Relaxed surfaces of GeMo2O6 (P42/mnm)

Miller indices refer to the conventional cell with roughly a = 4.7 Å, c = 8.5 Å. A slab's termination, or an adsorbate's site, needn't be the most stable one. Unless it was free, the lattice is the bulk crystal's, which may come from another functional.

A (110) slab (6 Ge, 12 Mo and 36 O atoms, net moment 7 μB), relaxed in r2SCAN:
54
Lattice="6.655 0 0 0 8.5204 0 0 0 24.2521" pbc="T T F"
O 0 0 7.271
O 0 2.849 7.593
O 0 5.655 7.598
Mo 0 1.353 8.633
O 2.085 1.384 8.616
O 4.57 1.384 8.616
Mo 0 7.17 8.637
O 2.077 7.163 8.597
O 4.578 7.163 8.597
O 1.843 4.225 8.7
O 4.812 4.225 8.7
Ge 3.328 -0.001 8.799
Ge 0 4.258 8.824
Mo 3.328 5.529 8.898
Mo 3.328 2.987 8.971
O 0 0.004 10.129
O 0 2.888 10.147
O 0 5.628 10.14
O 3.328 8.514 10.58
O 3.328 2.855 10.842
O 3.328 5.688 10.841
Ge 0 0.003 12.126
Mo 3.328 1.219 12.126
O 1.29 1.375 12.126
O 5.365 1.375 12.126
Mo 0 2.998 12.126
O 1.529 4.255 12.126
Ge 3.328 4.305 12.126
O 5.126 4.255 12.126
Mo 0 5.515 12.126
O 1.299 7.154 12.126
O 5.356 7.154 12.126
Mo 3.328 7.293 12.126
O 3.328 2.855 13.41
O 3.328 5.688 13.411
O 3.328 8.514 13.672
O 0 0.004 14.123
O 0 2.888 14.105
O 0 5.628 14.112
Mo 3.328 2.987 15.281
Ge 0 4.258 15.428
Mo 3.328 5.529 15.354
Ge 3.328 -0.001 15.453
Mo 0 1.353 15.619
O 2.085 1.384 15.636
O 4.57 1.384 15.636
O 1.843 4.225 15.553
O 4.812 4.225 15.553
Mo 0 7.17 15.615
O 2.077 7.163 15.655
O 4.578 7.163 15.655
O 0 2.849 16.66
O 0 5.655 16.654
O 0 0 16.981

A (110) slab with H added as an adsorbate (6 Ge, 1 H, 12 Mo and 36 O atoms, net moment 6.1 μB), relaxed in r2SCAN with the first 33 atoms held:
55
Lattice="6.655 0 0 0 8.5204 0 0 0 24.2521" pbc="T T F"
O 0 0 6.021
O 0 2.849 6.343
O 0 5.655 6.348
O 2.077 7.163 7.347
O 4.578 7.163 7.347
Mo 0 1.353 7.383
O 2.085 1.384 7.366
O 4.57 1.384 7.366
O 1.843 4.225 7.45
O 4.812 4.225 7.45
Mo 0 7.17 7.387
Ge 3.328 -0.001 7.549
Ge 0 4.258 7.574
Mo 3.328 5.529 7.648
Mo 3.328 2.987 7.721
O 0 0.004 8.879
O 0 2.888 8.897
O 0 5.628 8.89
O 3.328 8.514 9.33
O 3.328 2.855 9.592
O 3.328 5.688 9.591
Ge 0 0.003 10.876
Mo 3.328 1.219 10.876
O 1.29 1.375 10.876
O 5.365 1.375 10.876
Mo 0 2.998 10.876
O 1.529 4.255 10.876
Ge 3.328 4.305 10.876
O 5.126 4.255 10.876
Mo 0 5.515 10.876
O 1.299 7.154 10.876
O 5.356 7.154 10.876
Mo 3.328 7.293 10.876
O 3.333 2.855 12.16
O 3.33 5.691 12.161
O 3.34 8.515 12.416
O 6.65 8.519 12.802
O 6.654 2.874 12.869
O 0 5.643 12.875
Mo 3.332 2.988 14.031
Mo 3.333 5.534 14.104
Ge 3.324 0.003 14.191
Mo 0.001 1.32 14.306
O 1.856 4.228 14.297
O 4.808 4.226 14.332
Ge 0.004 4.255 14.255
Mo 0.005 7.202 14.304
O 2.088 1.375 14.375
O 4.573 1.37 14.402
O 2.08 7.178 14.401
O 4.581 7.183 14.428
O 0.019 2.818 15.424
O 0.017 5.687 15.419
O 0.026 0.001 15.898
H 6.034 8.516 16.61

A (110) slab (6 Ge, 12 Mo and 36 O atoms, net moment 5.1 μB), relaxed in r2SCAN with the first 33 atoms held:
54
Lattice="6.655 0 0 0 8.5204 0 0 0 24.2521" pbc="T T F"
O 0 0 6.021
O 0 2.849 6.343
O 0 5.655 6.348
O 2.077 7.163 7.347
O 4.578 7.163 7.347
Mo 0 1.353 7.383
O 2.085 1.384 7.366
O 4.57 1.384 7.366
O 1.843 4.225 7.45
O 4.812 4.225 7.45
Mo 0 7.17 7.387
Ge 3.328 -0.001 7.549
Ge 0 4.258 7.574
Mo 3.328 5.529 7.648
Mo 3.328 2.987 7.721
O 0 0.004 8.879
O 0 2.888 8.897
O 0 5.628 8.89
O 3.328 8.514 9.33
O 3.328 2.855 9.592
O 3.328 5.688 9.591
Ge 0 0.003 10.876
Mo 3.328 1.219 10.876
O 1.29 1.375 10.876
O 5.365 1.375 10.876
Mo 0 2.998 10.876
O 1.529 4.255 10.876
Ge 3.328 4.305 10.876
O 5.126 4.255 10.876
Mo 0 5.515 10.876
O 1.299 7.154 10.876
O 5.356 7.154 10.876
Mo 3.328 7.293 10.876
O 3.319 2.854 12.158
O 3.322 5.69 12.161
O 3.332 8.518 12.412
O 6.641 0.014 12.816
O 0.02 2.871 12.88
O 6.64 5.627 12.867
Mo 3.304 2.993 14.028
Mo 3.293 5.533 14.107
Ge 6.631 4.247 14.239
Ge 3.288 8.519 14.186
O 2.058 1.395 14.337
O 4.777 4.231 14.255
O 2.039 7.164 14.347
Mo 6.615 7.193 14.296
Mo 6.616 1.287 14.373
O 4.559 1.37 14.38
O 1.826 4.217 14.373
O 4.542 7.181 14.411
O 6.527 2.814 15.427
O 6.584 5.68 15.405
O 0.248 0.073 15.73
